Relaxed structures: Pm-3m Ti3InN(100) on P63/mmc Ru(10-10)

2 cells of Ti3InN(100) on 3 of Ru(10-10), with [010] along [0001]; the film is strained by +2.1% and −3.1% in the plane and +0.9% along its normal. The learned potential PET-MAD placed the film on the substrate, for up to three pairs of terminations. DFT then relaxed up to 6 Å on each side of the interface, with the rest of the substrate held and the rest of the film rigid, and the same atoms of each slab alone.

The interface (6 In, 6 N, 30 Ru and 18 Ti atoms), relaxed in r2SCAN+rVV10:
60
Lattice="0 4.2669 0 -8.0975 0 0 0 0 35.84" pbc="T T F"
Ru -8.097 3.196 6.551
Ru -5.397 3.196 6.551
Ru -2.698 3.196 6.551
Ru -6.746 1.063 7.213
Ru -4.047 1.063 7.213
Ru -1.348 1.063 7.213
Ru -6.749 3.199 8.736
Ru -4.05 3.199 8.736
Ru -1.35 3.199 8.736
Ru -5.399 1.065 9.506
Ru -2.699 1.065 9.506
Ru 0 1.065 9.506
Ru -5.399 3.2 11.091
Ru -2.7 3.2 11.091
Ru -0.001 3.2 11.091
Ru -6.749 1.066 11.878
Ru -4.056 1.066 11.857
Ru -1.344 1.066 11.857
Ru -4.083 3.199 13.388
Ru -1.317 3.199 13.388
Ru -6.749 3.199 13.474
Ru -2.7 1.066 14.1
Ru -5.401 1.066 14.213
Ru 0.001 1.066 14.213
Ru -8.091 3.199 15.742
Ru -5.406 3.199 15.742
Ru -2.7 3.199 15.682
Ru -3.99 1.066 16.478
Ru -1.409 1.066 16.479
Ru -6.749 1.065 16.669
Ti -2.703 3.201 18.126
Ti -6.752 3.201 18.277
Ti -4.785 1.068 18.597
Ti -0.621 1.068 18.598
N -4.755 3.201 18.917
N -0.651 3.201 18.918
In -2.703 1.066 20.794
In -6.751 1.066 20.86
Ti -4.721 3.2 20.864
Ti -0.684 3.2 20.864
Ti -4.703 1.066 22.96
Ti -0.702 1.066 22.96
Ti -6.752 3.199 22.974
N -4.729 3.2 22.958
Ti -2.703 3.199 22.966
N -0.677 3.2 22.958
In -6.752 1.067 25.067
In -2.703 1.067 25.067
Ti -4.726 3.198 25.059
Ti -0.678 3.198 25.059
N -4.734 3.199 27.108
N -0.685 3.199 27.108
Ti -4.726 1.065 27.232
Ti -0.677 1.065 27.232
Ti -6.758 3.196 27.217
Ti -2.709 3.196 27.217
Ti -4.729 3.2 29.17
Ti -0.68 3.2 29.17
In -6.754 1.063 29.369
In -2.706 1.063 29.369

The strained slab of Pm-3m Ti3InN(100) alone (6 In, 6 N and 18 Ti atoms), relaxed in r2SCAN+rVV10:
30
Lattice="0 4.2669 0 -8.0975 0 0 0 0 24" pbc="T T F"
N -4.726 3.198 6.615
N -0.677 3.198 6.615
Ti -4.726 1.065 6.885
Ti -0.677 1.065 6.885
Ti -6.75 3.198 6.873
Ti -2.701 3.198 6.873
In -6.75 1.064 8.87
In -2.701 1.064 8.87
Ti -4.725 3.198 8.866
Ti -0.676 3.198 8.866
Ti -4.725 1.065 10.97
Ti -0.676 1.065 10.97
Ti -6.751 3.198 10.97
N -4.727 3.198 10.964
Ti -2.702 3.198 10.97
N -0.678 3.198 10.964
In -6.75 1.065 13.069
In -2.701 1.065 13.069
Ti -4.725 3.197 13.061
Ti -0.676 3.197 13.061
N -4.732 3.198 15.109
N -0.684 3.198 15.109
Ti -4.724 1.064 15.233
Ti -0.676 1.064 15.233
Ti -6.756 3.195 15.218
Ti -2.708 3.195 15.218
Ti -4.727 3.199 17.172
Ti -0.679 3.199 17.172
In -6.753 1.062 17.37
In -2.704 1.062 17.37

The interface (6 In, 6 N, 30 Ru and 18 Ti atoms), relaxed in r2SCAN+rVV10:
60
Lattice="0 4.2669 0 -8.0975 0 0 0 0 35.84" pbc="T T F"
Ru -8.097 3.196 6.599
Ru -5.397 3.196 6.599
Ru -2.698 3.196 6.599
Ru -6.746 1.063 7.261
Ru -4.047 1.063 7.261
Ru -1.348 1.063 7.261
Ru -6.749 3.199 8.784
Ru -4.05 3.199 8.784
Ru -1.35 3.199 8.784
Ru -5.399 1.065 9.554
Ru -2.699 1.065 9.554
Ru 0 1.065 9.554
Ru -5.399 3.2 11.138
Ru -2.7 3.2 11.138
Ru -0.001 3.2 11.138
Ru -6.758 1.065 11.916
Ru -4.04 1.065 11.916
Ru -1.35 1.065 11.921
Ru -6.78 3.198 13.463
Ru -4.018 3.198 13.462
Ru -1.35 3.197 13.516
Ru -5.399 1.064 14.138
Ru -2.698 1.065 14.259
Ru -0.002 1.065 14.26
Ru -5.399 3.199 15.691
Ru -8.097 3.196 15.805
Ru -2.701 3.196 15.805
Ru -6.694 1.065 16.496
Ru -4.103 1.065 16.494
Ru -1.35 1.055 16.671
In -5.403 3.168 18.445
In -1.353 3.174 18.522
Ti -7.541 1.036 18.631
Ti -3.264 1.036 18.632
Ti -5.403 1.03 20.714
Ti -7.39 3.167 20.726
Ti -3.414 3.166 20.725
N -7.429 1.033 20.765
N -3.377 1.033 20.765
Ti -1.354 1.033 20.813
Ti -7.394 1.031 22.881
Ti -3.41 1.03 22.881
In -5.402 3.164 22.859
In -1.354 3.165 22.857
N -7.432 1.034 24.964
Ti -5.408 1.028 24.992
N -3.383 1.034 24.964
Ti -1.359 1.028 24.992
Ti -7.424 3.167 24.992
Ti -3.375 3.167 24.992
Ti -7.426 1.032 27.085
Ti -3.378 1.032 27.085
In -5.401 3.165 27.068
In -1.352 3.165 27.068
Ti -5.403 1.03 29.062
Ti -1.354 1.03 29.062
Ti -7.425 3.161 29.086
Ti -3.376 3.161 29.086
N -7.425 1.028 29.328
N -3.376 1.028 29.328

The strained slab of Pm-3m Ti3InN(100) alone (6 In, 6 N and 18 Ti atoms), relaxed in r2SCAN+rVV10:
30
Lattice="0 4.2669 0 -8.0975 0 0 0 0 24" pbc="T T F"
In -5.399 3.15 6.639
In -1.351 3.15 6.638
Ti -7.424 1.016 6.782
Ti -3.375 1.016 6.782
N -7.424 1.018 8.822
Ti -5.4 1.017 8.819
N -3.376 1.017 8.822
Ti -1.351 1.017 8.82
Ti -7.424 3.151 8.838
Ti -3.375 3.151 8.838
Ti -7.423 1.018 10.918
Ti -3.375 1.018 10.918
In -5.399 3.151 10.925
In -1.351 3.151 10.925
N -7.428 1.021 13.007
Ti -5.405 1.016 13.035
N -3.38 1.021 13.007
Ti -1.356 1.016 13.035
Ti -7.42 3.154 13.035
Ti -3.372 3.154 13.035
Ti -7.423 1.019 15.128
Ti -3.374 1.019 15.128
In -5.397 3.153 15.111
In -1.349 3.153 15.111
Ti -5.399 1.017 17.105
Ti -1.351 1.017 17.105
Ti -7.422 3.149 17.129
Ti -3.373 3.149 17.129
N -7.421 1.015 17.371
N -3.373 1.015 17.371
